Relaxed structures from a DFT study of EtOH adsorbed on Co(0001), with a full layer of H in fcc hollows

They can include metastable forms and reference structures, such as a clean host or a free molecule. Learned potentials proposed many of the starting structures, and made any amorphous part.

A slab (C2Co64H22O, net moment 115.7 μB), relaxed in r2SCAN+rVV10 with the first 32 atoms held:
89
Lattice="9.8533 0 0 -4.9267 8.5332 0 0 0 28" pbc="T T F"
Co 0 1.422 5
Co 2.463 1.422 5
Co 4.927 1.422 5
Co 7.39 1.422 5
Co -1.232 3.555 5
Co 1.232 3.555 5
Co 3.695 3.555 5
Co 6.158 3.555 5
Co -2.463 5.689 5
Co 0 5.689 5
Co 2.463 5.689 5
Co 4.927 5.689 5
Co -3.695 7.822 5
Co -1.232 7.822 5
Co 1.232 7.822 5
Co 3.695 7.822 5
Co 1.232 0.711 7.001
Co 3.695 0.711 7.001
Co 6.158 0.711 7.001
Co 8.622 0.711 7.001
Co 0 2.844 7.001
Co 2.463 2.844 7.001
Co 4.927 2.844 7.001
Co 7.39 2.844 7.001
Co -1.232 4.978 7.001
Co 1.232 4.978 7.001
Co 3.695 4.978 7.001
Co 6.158 4.978 7.001
Co -2.463 7.111 7.001
Co 0 7.111 7.001
Co 2.463 7.111 7.001
Co 4.927 7.111 7.001
Co 3.67 7.837 9.05
Co -0.024 1.436 9.054
Co 2.438 1.435 9.053
Co 4.902 1.437 9.053
Co 7.364 1.437 9.054
Co -1.257 3.569 9.054
Co 1.206 3.569 9.051
Co 3.671 3.569 9.053
Co 6.134 3.569 9.053
Co -2.489 5.702 9.053
Co -0.025 5.702 9.054
Co 2.439 5.702 9.054
Co 4.902 5.701 9.052
Co -3.72 7.837 9.053
Co -1.256 7.836 9.05
Co 1.207 7.837 9.055
Co 1.21 0.725 11.028
Co 3.677 0.728 11.035
Co 6.134 0.721 11.034
Co 8.587 0.733 11.037
Co -0.033 2.861 11.039
Co 2.448 2.862 11.031
Co 4.897 2.858 11.038
Co 7.372 2.856 11.037
Co -1.254 4.991 11.032
Co 1.208 4.99 11.037
Co 3.671 4.989 11.035
Co 6.132 4.994 11.038
Co -2.487 7.119 11.032
Co -0.024 7.125 11.035
Co 2.44 7.126 11.037
Co 4.903 7.113 11.026
H 2.463 0.001 11.939
H 1.212 2.175 11.934
H 4.88 8.532 11.918
H 4.904 0.011 11.964
H 7.374 0.013 11.97
H 3.667 2.139 11.972
H 6.134 2.147 11.954
H 8.611 2.138 11.985
H -0.021 4.276 11.965
H 2.444 4.279 11.962
H 4.906 4.279 11.965
H 7.366 4.281 11.958
H -1.25 6.411 11.956
H 1.211 6.412 11.96
H 3.672 6.408 11.958
H 6.14 6.418 11.965
H 0.167 1.208 14.039
H 5.016 7.424 14.029
H -2.353 7.197 14.139
O 0.991 0.756 14.246
C -4.248 7.994 14.762
C -2.947 7.287 15.051
H -3.136 6.285 15.438
H 5.003 8.086 15.675
H -2.363 7.844 15.785

A slab (C2Co64H22O, net moment 115.7 μB), relaxed in r2SCAN+rVV10 with the first 32 atoms held:
89
Lattice="9.8533 0 0 -4.9267 8.5332 0 0 0 28" pbc="T T F"
Co 0 1.422 5
Co 2.463 1.422 5
Co 4.927 1.422 5
Co 7.39 1.422 5
Co -1.232 3.555 5
Co 1.232 3.555 5
Co 3.695 3.555 5
Co 6.158 3.555 5
Co -2.463 5.689 5
Co 0 5.689 5
Co 2.463 5.689 5
Co 4.927 5.689 5
Co -3.695 7.822 5
Co -1.232 7.822 5
Co 1.232 7.822 5
Co 3.695 7.822 5
Co 1.232 0.711 7.001
Co 3.695 0.711 7.001
Co 6.158 0.711 7.001
Co 8.622 0.711 7.001
Co 0 2.844 7.001
Co 2.463 2.844 7.001
Co 4.927 2.844 7.001
Co 7.39 2.844 7.001
Co -1.232 4.978 7.001
Co 1.232 4.978 7.001
Co 3.695 4.978 7.001
Co 6.158 4.978 7.001
Co -2.463 7.111 7.001
Co 0 7.111 7.001
Co 2.463 7.111 7.001
Co 4.927 7.111 7.001
Co 3.671 7.835 9.05
Co -0.022 1.434 9.053
Co 2.44 1.434 9.054
Co 4.903 1.435 9.054
Co 7.366 1.436 9.053
Co -1.257 3.568 9.053
Co 1.208 3.567 9.05
Co 3.672 3.568 9.054
Co 6.134 3.568 9.053
Co -2.487 5.7 9.053
Co -0.024 5.701 9.054
Co 2.44 5.7 9.055
Co 4.903 5.7 9.054
Co -3.719 7.835 9.053
Co -1.255 7.835 9.05
Co 1.208 7.835 9.054
Co 1.21 0.72 11.029
Co 3.679 0.727 11.037
Co 6.135 0.721 11.033
Co 8.593 0.727 11.032
Co -0.034 2.861 11.031
Co 2.451 2.86 11.037
Co 4.899 2.853 11.038
Co 7.371 2.854 11.037
Co -1.254 4.99 11.034
Co 1.21 4.987 11.037
Co 3.671 4.991 11.036
Co 6.136 4.994 11.037
Co -2.486 7.112 11.03
Co -0.023 7.123 11.036
Co 2.442 7.121 11.036
Co 4.904 7.114 11.032
H 1.212 2.173 11.923
H -2.455 8.523 11.932
H 4.887 8.532 11.932
H 4.905 0.011 11.965
H 7.369 0.008 11.956
H 3.665 2.136 11.982
H 6.14 2.145 11.958
H 8.607 2.137 11.971
H -0.021 4.277 11.962
H 2.445 4.273 11.968
H 4.909 4.277 11.958
H 7.37 4.276 11.959
H -1.251 6.408 11.962
H 1.212 6.409 11.96
H 3.675 6.411 11.966
H 6.139 6.419 11.97
H 2.157 1.373 14.022
H 0.101 2.446 14.078
H 8.672 0.305 14.155
O 1.394 0.821 14.226
C 0.373 1.649 14.785
C 9.032 0.774 15.073
H 8.22 1.365 15.5
H 0.734 2.126 15.704
H 4.372 8.518 15.778

A slab (C2Co64H22O, net moment 115.7 μB), relaxed in r2SCAN+rVV10 with the first 32 atoms held:
89
Lattice="9.8533 0 0 -4.9267 8.5332 0 0 0 28" pbc="T T F"
Co 0 1.422 5
Co 2.463 1.422 5
Co 4.927 1.422 5
Co 7.39 1.422 5
Co -1.232 3.555 5
Co 1.232 3.555 5
Co 3.695 3.555 5
Co 6.158 3.555 5
Co -2.463 5.689 5
Co 0 5.689 5
Co 2.463 5.689 5
Co 4.927 5.689 5
Co -3.695 7.822 5
Co -1.232 7.822 5
Co 1.232 7.822 5
Co 3.695 7.822 5
Co 1.232 0.711 7.001
Co 3.695 0.711 7.001
Co 6.158 0.711 7.001
Co 8.622 0.711 7.001
Co 0 2.844 7.001
Co 2.463 2.844 7.001
Co 4.927 2.844 7.001
Co 7.39 2.844 7.001
Co -1.232 4.978 7.001
Co 1.232 4.978 7.001
Co 3.695 4.978 7.001
Co 6.158 4.978 7.001
Co -2.463 7.111 7.001
Co 0 7.111 7.001
Co 2.463 7.111 7.001
Co 4.927 7.111 7.001
Co -0.025 1.437 9.053
Co 2.439 1.436 9.051
Co 4.902 1.437 9.054
Co 7.365 1.437 9.052
Co -1.256 3.57 9.054
Co 1.206 3.569 9.053
Co 3.671 3.571 9.052
Co 6.134 3.571 9.054
Co -2.489 5.704 9.054
Co -0.026 5.703 9.051
Co 2.439 5.703 9.053
Co 4.902 5.703 9.053
Co -3.72 7.836 9.053
Co -1.257 7.836 9.055
Co 1.207 7.836 9.055
Co 3.67 7.836 9.053
Co 1.209 0.719 11.034
Co 3.669 0.723 11.036
Co 6.136 0.725 11.038
Co 8.596 0.717 11.033
Co -0.024 2.86 11.028
Co 2.445 2.863 11.03
Co 4.904 2.857 11.032
Co 7.359 2.864 11.038
Co -1.263 4.995 11.035
Co 1.214 4.996 11.031
Co 3.667 4.99 11.037
Co 6.139 4.989 11.037
Co -2.486 7.127 11.036
Co -0.024 7.124 11.037
Co 2.439 7.125 11.036
Co 4.901 7.126 11.035
H 1.23 2.138 11.932
H 8.579 2.132 11.935
H -0.02 4.304 11.935
H 2.443 0.013 11.968
H 4.905 0.013 11.961
H 7.371 0.01 11.967
H 9.829 0.018 11.962
H 3.677 2.144 11.955
H 6.138 2.148 11.966
H 2.437 4.275 11.966
H 4.902 4.28 11.957
H 7.377 4.271 11.978
H -1.253 6.411 11.963
H 1.212 6.412 11.962
H 3.674 6.41 11.962
H 6.136 6.413 11.959
H 0.759 1.009 14.07
H -0.984 2.557 14.136
H 2.516 2.784 14.142
O -0.097 2.894 14.294
C 0.709 1.829 14.801
C 2.088 2.382 15.063
H 2.748 1.598 15.436
H 0.271 1.428 15.724
H 2.045 3.186 15.799

A slab (C2Co64H22O, net moment 115.7 μB), relaxed in r2SCAN+rVV10 with the first 32 atoms held:
89
Lattice="9.8533 0 0 -4.9267 8.5332 0 0 0 28" pbc="T T F"
Co 0 1.422 5
Co 2.463 1.422 5
Co 4.927 1.422 5
Co 7.39 1.422 5
Co -1.232 3.555 5
Co 1.232 3.555 5
Co 3.695 3.555 5
Co 6.158 3.555 5
Co -2.463 5.689 5
Co 0 5.689 5
Co 2.463 5.689 5
Co 4.927 5.689 5
Co -3.695 7.822 5
Co -1.232 7.822 5
Co 1.232 7.822 5
Co 3.695 7.822 5
Co 1.232 0.711 7.001
Co 3.695 0.711 7.001
Co 6.158 0.711 7.001
Co 8.622 0.711 7.001
Co 0 2.844 7.001
Co 2.463 2.844 7.001
Co 4.927 2.844 7.001
Co 7.39 2.844 7.001
Co -1.232 4.978 7.001
Co 1.232 4.978 7.001
Co 3.695 4.978 7.001
Co 6.158 4.978 7.001
Co -2.463 7.111 7.001
Co 0 7.111 7.001
Co 2.463 7.111 7.001
Co 4.927 7.111 7.001
Co -0.024 5.702 9.05
Co -0.024 1.436 9.053
Co 2.44 1.436 9.051
Co 4.903 1.436 9.054
Co 7.366 1.436 9.05
Co -1.254 3.568 9.053
Co 1.208 3.569 9.054
Co 3.671 3.57 9.054
Co 6.134 3.57 9.053
Co -2.489 5.702 9.053
Co 2.44 5.703 9.054
Co 4.902 5.702 9.053
Co -3.72 7.834 9.053
Co -1.256 7.835 9.054
Co 1.208 7.835 9.055
Co 3.671 7.835 9.054
Co 1.209 0.714 11.031
Co 3.671 0.725 11.036
Co 6.137 0.723 11.036
Co 8.599 0.716 11.033
Co -0.022 2.855 11.029
Co 2.447 2.862 11.038
Co 4.903 2.856 11.032
Co 7.361 2.862 11.033
Co -1.266 4.996 11.03
Co 1.22 4.995 11.035
Co 3.667 4.988 11.038
Co 6.139 4.989 11.038
Co -2.486 7.125 11.034
Co -0.021 7.122 11.037
Co 2.438 7.126 11.036
Co 4.904 7.129 11.037
H 1.239 2.126 11.934
H 8.582 2.133 11.934
H -0.02 4.307 11.919
H 2.444 0.01 11.962
H 4.907 0.011 11.961
H 7.37 0.012 11.966
H 9.834 0.021 11.97
H 3.673 2.146 11.964
H 6.137 2.143 11.957
H 2.433 4.271 11.983
H 4.909 4.28 11.958
H 7.375 4.273 11.971
H -1.253 6.413 11.96
H 1.212 6.408 11.969
H 3.677 6.412 11.958
H 6.138 6.411 11.96
H 0.951 3.507 14.026
H -1.046 4.687 14.058
H 7.416 2.617 14.152
O 0.16 2.998 14.233
C -0.819 3.886 14.776
C 7.794 3.078 15.067
H 7.011 3.717 15.479
H -0.439 4.355 15.692
H 8.013 2.285 15.784

A slab (C2Co64H22O, net moment 98.7 μB), relaxed in rev-vdW-DF2 with the first 32 atoms held:
89
Lattice="9.8918 0 0 -4.9459 8.5665 0 0 0 28.1092" pbc="T T F"
Co 0 1.428 5.019
Co 2.473 1.428 5.019
Co 4.946 1.428 5.019
Co 7.419 1.428 5.019
Co -1.237 3.569 5.019
Co 1.237 3.569 5.019
Co 3.709 3.569 5.019
Co 6.182 3.569 5.019
Co -2.473 5.711 5.019
Co 0 5.711 5.019
Co 2.473 5.711 5.019
Co 4.946 5.711 5.019
Co -3.709 7.853 5.019
Co -1.237 7.853 5.019
Co 1.237 7.853 5.019
Co 3.709 7.853 5.019
Co 1.237 0.714 7.028
Co 3.709 0.714 7.028
Co 6.182 0.714 7.028
Co 8.656 0.714 7.028
Co 0 2.855 7.028
Co 2.473 2.855 7.028
Co 4.946 2.855 7.028
Co 7.419 2.855 7.028
Co -1.237 4.997 7.028
Co 1.237 4.997 7.028
Co 3.709 4.997 7.028
Co 6.182 4.997 7.028
Co -2.473 7.139 7.028
Co 0 7.139 7.028
Co 2.473 7.139 7.028
Co 4.946 7.139 7.028
Co -0.001 1.429 9.049
Co 2.472 1.429 9.049
Co 4.945 1.429 9.048
Co 7.417 1.429 9.047
Co -1.238 3.57 9.047
Co 1.235 3.57 9.048
Co 3.709 3.57 9.047
Co 6.181 3.57 9.049
Co -2.474 5.711 9.047
Co -0.001 5.712 9.048
Co 2.472 5.712 9.048
Co 4.945 5.711 9.046
Co -3.711 7.854 9.049
Co -1.237 7.854 9.047
Co 1.235 7.854 9.048
Co 3.708 7.854 9.047
Co 1.237 0.716 11.032
Co 3.708 0.715 11.028
Co 6.18 0.715 11.03
Co 8.651 0.716 11.028
Co -0.002 2.857 11.03
Co 2.473 2.858 11.027
Co 4.942 2.856 11.031
Co 7.417 2.857 11.03
Co -1.239 4.998 11.028
Co 1.235 4.998 11.03
Co 3.708 4.997 11.028
Co 6.18 4.999 11.029
Co -2.474 7.141 11.026
Co -0.001 7.141 11.029
Co 2.471 7.14 11.029
Co 4.943 7.137 11.024
H 1.234 2.163 11.945
H -3.714 6.432 11.947
H -1.241 6.428 11.948
H 3.704 6.426 11.949
H -2.467 8.563 11.947
H 4.926 8.562 11.934
H 4.94 0.003 11.953
H 7.417 0.004 11.953
H -1.236 2.141 11.955
H 3.7 2.142 11.954
H 6.176 2.145 11.952
H -0.006 4.285 11.953
H 2.47 4.287 11.952
H 4.941 4.287 11.953
H 7.413 4.288 11.953
H 1.232 6.429 11.953
H 5.076 7.402 14.048
H 0.239 1.168 14.166
H -2.323 7.132 14.201
O 1.06 0.686 14.37
C -4.229 7.934 14.824
C -2.942 7.192 15.109
H -3.157 6.168 15.448
H 5.037 7.994 15.734
H -2.362 7.706 15.888

A slab (C2Co64H22O, net moment 100.5 μB), relaxed in vdW-DF2 with the first 32 atoms held:
89
Lattice="10.2031 0 0 -5.1016 8.8362 0 0 0 28.994" pbc="T T F"
Co 0 1.472 5.178
Co 2.55 1.472 5.178
Co 5.102 1.472 5.178
Co 7.652 1.472 5.178
Co -1.276 3.681 5.178
Co 1.276 3.681 5.178
Co 3.826 3.681 5.178
Co 6.377 3.681 5.178
Co -2.55 5.891 5.178
Co 0 5.891 5.178
Co 2.55 5.891 5.178
Co 5.102 5.891 5.178
Co -3.826 8.1 5.178
Co -1.276 8.1 5.178
Co 1.276 8.1 5.178
Co 3.826 8.1 5.178
Co 1.276 0.736 7.25
Co 3.826 0.736 7.25
Co 6.377 0.736 7.25
Co 8.928 0.736 7.25
Co 0 2.945 7.25
Co 2.55 2.945 7.25
Co 5.102 2.945 7.25
Co 7.652 2.945 7.25
Co -1.276 5.155 7.25
Co 1.276 5.155 7.25
Co 3.826 5.155 7.25
Co 6.377 5.155 7.25
Co -2.55 7.363 7.25
Co 0 7.363 7.25
Co 2.55 7.363 7.25
Co 5.102 7.363 7.25
Co -0.003 1.475 9.333
Co 2.548 1.475 9.334
Co 5.099 1.475 9.332
Co 7.649 1.475 9.332
Co -1.279 3.683 9.332
Co 1.272 3.683 9.333
Co 3.824 3.683 9.332
Co 6.374 3.683 9.334
Co -2.554 5.891 9.331
Co -0.003 5.892 9.333
Co 2.548 5.892 9.333
Co 5.099 5.891 9.331
Co -3.829 8.102 9.332
Co -1.277 8.102 9.332
Co 1.273 8.102 9.333
Co 3.823 8.102 9.331
Co 1.272 0.74 11.379
Co 3.824 0.74 11.377
Co 6.372 0.739 11.38
Co 8.92 0.741 11.377
Co -0.006 2.95 11.379
Co 5.095 2.947 11.381
Co 7.649 2.948 11.381
Co 2.549 2.95 11.378
Co -1.28 5.157 11.379
Co 1.271 5.157 11.38
Co 3.822 5.156 11.379
Co 6.372 5.158 11.38
Co -2.554 7.365 11.373
Co -0.004 7.367 11.379
Co 2.546 7.367 11.379
Co 5.096 7.362 11.373
H 5.093 0.004 12.272
H 7.646 0.006 12.273
H 1.267 2.23 12.261
H 3.814 2.211 12.273
H 6.368 2.215 12.271
H 8.925 2.21 12.277
H -0.009 4.422 12.273
H 2.544 4.424 12.271
H 5.094 4.424 12.273
H 7.643 4.424 12.272
H -1.284 6.633 12.269
H 1.267 6.633 12.272
H 3.819 6.631 12.27
H 6.369 6.637 12.268
H -2.548 8.834 12.258
H 5.079 8.833 12.252
H -2.368 7.491 14.62
H 5.328 7.702 14.59
H 0.275 1.22 14.678
O 1.117 0.759 14.818
C -4.27 8.253 15.322
C -2.935 7.553 15.552
H -3.102 6.538 15.921
H -2.337 8.098 16.284
H 5.364 8.322 16.255
